Relaxed crystal structures

GeSi7O16 (P3121), relaxed in r2SCAN:
{"group": "P3_121", "cell": {"a": 9.863, "c": 10.869}, "sites": [["Ge", "3a", 0.2342, 0, "1/3"], ["Si", "3a", 0.7353, 0, "1/3"], ["Si", "3b", 0.236, 0, "5/6"], ["Si", "3b", 0.7286, 0, "5/6"], ["Si", "6c", 0.2319, 0.5015, 0.3364], ["Si", "6c", 0.2345, 0.501, 0.8372], ["O", "6c", 0.0569, 0.8515, 0.28], ["O", "6c", 0.0657, 0.3689, 0.7857], ["O", "6c", 0.0721, 0.3667, 0.2747], ["O", "6c", 0.0735, 0.8663, 0.7739], ["O", "6c", 0.1336, 0.7057, 0.6092], ["O", "6c", 0.1417, 0.7081, 0.1136], ["O", "6c", 0.2057, 0.6379, 0.3937], ["O", "6c", 0.2106, 0.6373, 0.8961]]}

GeSiO4 (I-4), relaxed in r2SCAN:
{"group": "I-4", "cell": {"a": 4.965, "c": 7.439}, "sites": [["Ge", "2a", 0, 0, 0], ["Si", "2c", 0, 0.5, 0.25], ["O", "8g", 0.1288, 0.2606, 0.1294]]}

GeSiO4 (P3121), relaxed in r2SCAN:
{"group": "P3_121", "cell": {"a": 4.951, "c": 11.064}, "sites": [["Ge", "3a", 0.4579, 0, "1/3"], ["Si", "3b", 0.459, 0, "5/6"], ["O", "6c", 0.4049, 0.2983, 0.3876], ["O", "6c", 0.406, 0.2804, 0.88]]}

K2GeSi6O15 (Cc), relaxed in r2SCAN:
{"group": "Cc", "cell": {"a": 12.576, "b": 7.165, "c": 14.807, "beta": 106.89}, "sites": [["K", "4a", 0, 0.0579, 0], ["K", "4a", 0.0365, 0.3134, 0.3067], ["Ge", "4a", 0.2912, 0.2487, 0.8813], ["Si", "4a", 0.0575, 0.2253, 0.7313], ["Si", "4a", 0.2225, 0.4915, 0.5391], ["Si", "4a", 0.2253, 0.0372, 0.2142], ["Si", "4a", 0.2659, 0.0753, 0.5196], ["Si", "4a", 0.3296, 0.4126, 0.2494], ["Si", "4a", 0.4901, 0.0439, 0.0367], ["O", "4a", 0.0317, 0.342, 0.6341], ["O", "4a", 0.096, 0.0158, 0.7082], ["O", "4a", 0.0969, 0.4263, 0.025], ["O", "4a", 0.1494, 0.3325, 0.812], ["O", "4a", 0.2024, 0.2757, 0.5003], ["O", "4a", 0.224, 0.0463, 0.9258], ["O", "4a", 0.2347, 0.0292, 0.1066], ["O", "4a", 0.2353, 0.2547, 0.2484], ["O", "4a", 0.2929, 0.3915, 0.9866], ["O", "4a", 0.2909, 0.4755, 0.6501], ["O", "4a", 0.31, 0.1039, 0.7808], ["O", "4a", 0.3582, 0.4499, 0.8373], ["O", "4a", 0.4004, 0.1137, 0.5488], ["O", "4a", 0.439, 0.176, 0.9485], ["O", "4a", 0.4428, 0.2939, 0.2584]]}

K2GeSi6O15 (P-1), relaxed in r2SCAN:
{"group": "P-1", "cell": {"a": 7.189, "b": 7.349, "c": 6.936, "alpha": 105.43, "beta": 113.63, "gamma": 99.4}, "sites": [["K", "2i", 0.2806, 0.1835, 0.712], ["Ge", "1a", 0, 0, 0], ["Si", "2i", 0.8335, 0.3665, 0.1471], ["Si", "2i", 0.8049, 0.2507, 0.6969], ["Si", "2i", 0.4892, 0.308, 0.3107], ["O", "2i", 0.9133, 0.1809, 0.171], ["O", "2i", 0.8911, 0.0712, 0.7401], ["O", "2i", 0.2586, 0.1912, 0.1061], ["O", "2i", 0.7319, 0.3514, 0.8828], ["O", "2i", 1.0157, 0.5811, 0.3019], ["O", "2i", 0.6394, 0.3866, 0.207], ["O", "2i", 0.5993, 0.1706, 0.446], ["O", "1h", 0.5, 0.5, 0.5]]}

Na3GeTaSi3O12 (Cc), relaxed in r2SCAN:
{"group": "Cc", "cell": {"a": 15.246, "b": 8.75, "c": 8.839, "beta": 124.5}, "sites": [["Na", "4a", 0, 0.0607, 0], ["Na", "4a", 0.0793, 0.2802, 0.7642], ["Na", "4a", 0.3205, 0.1108, 1.0266], ["Ge", "4a", 0.4254, 0.2463, 0.8448], ["Ta", "4a", 0.2176, 0.2542, 0.2129], ["Si", "4a", 0.1795, 0.1218, 0.5419], ["Si", "4a", 0.3292, 0.4602, 1.0392], ["Si", "4a", 0.4619, 0.1033, 0.5267], ["O", "4a", 0.0664, 0.3131, 1.0575], ["O", "4a", 0.0713, 0.1926, 0.5035], ["O", "4a", 0.1718, 0.0657, 1.0517], ["O", "4a", 0.1936, 0.1408, 0.3737], ["O", "4a", 0.2411, 0.3503, 1.0339], ["O", "4a", 0.2618, 0.4332, 0.3579], ["O", "4a", 0.2818, 0.1892, 0.7309], ["O", "4a", 0.3649, 0.1795, 0.3354], ["O", "4a", 0.3978, 0.4338, 0.7201], ["O", "4a", 0.4138, 0.3545, 1.0299], ["O", "4a", 0.4445, 0.1336, 0.6884], ["O", "4a", 0.4651, 0.0792, 1.0089]]}

Na3GeTaSi3O12 (Ia-3), relaxed in r2SCAN:
{"group": "Ia-3", "cell": {"a": 11.913}, "sites": [["Na", "24d", 0.1256, 0, 0.25], ["Ge", "8a", 0, 0, 0], ["Ta", "8b", 0.25, 0.25, 0.25], ["Si", "24d", 0.3819, 0, 0.25], ["O", "48e", 0.0358, 0.0435, 0.6498], ["O", "48e", 0.7946, 0.293, 0.5965]]}

Ba2GeSi3O10 (P21), relaxed in r2SCAN:
{"group": "P2_1", "cell": {"a": 4.652, "b": 13.674, "c": 7.772, "beta": 90.14}, "sites": [["Ba", "2a", 0.0354, 0, 0.0022], ["Ba", "2a", 0.4606, 0.9133, 0.4984], ["Ge", "2a", 0.3893, 0.6405, 0.2963], ["Si", "2a", 0.1136, 0.277, 0.8048], ["Si", "2a", 0.1163, 0.2742, 0.204], ["Si", "2a", 0.3828, 0.641, 0.7064], ["O", "2a", 0.0064, 0.8693, 0.7071], ["O", "2a", 0.0238, 0.8714, 0.2782], ["O", "2a", 0.0751, 0.6759, 0.1862], ["O", "2a", 0.0935, 0.6781, 0.8073], ["O", "2a", 0.2105, 0.2987, 0.0046], ["O", "2a", 0.2808, 0.6159, 0.5088], ["O", "2a", 0.407, 0.237, 0.3045], ["O", "2a", 0.4041, 0.248, 0.6961], ["O", "2a", 0.4826, 0.0355, 0.7904], ["O", "2a", 0.493, 0.0454, 0.2066]]}
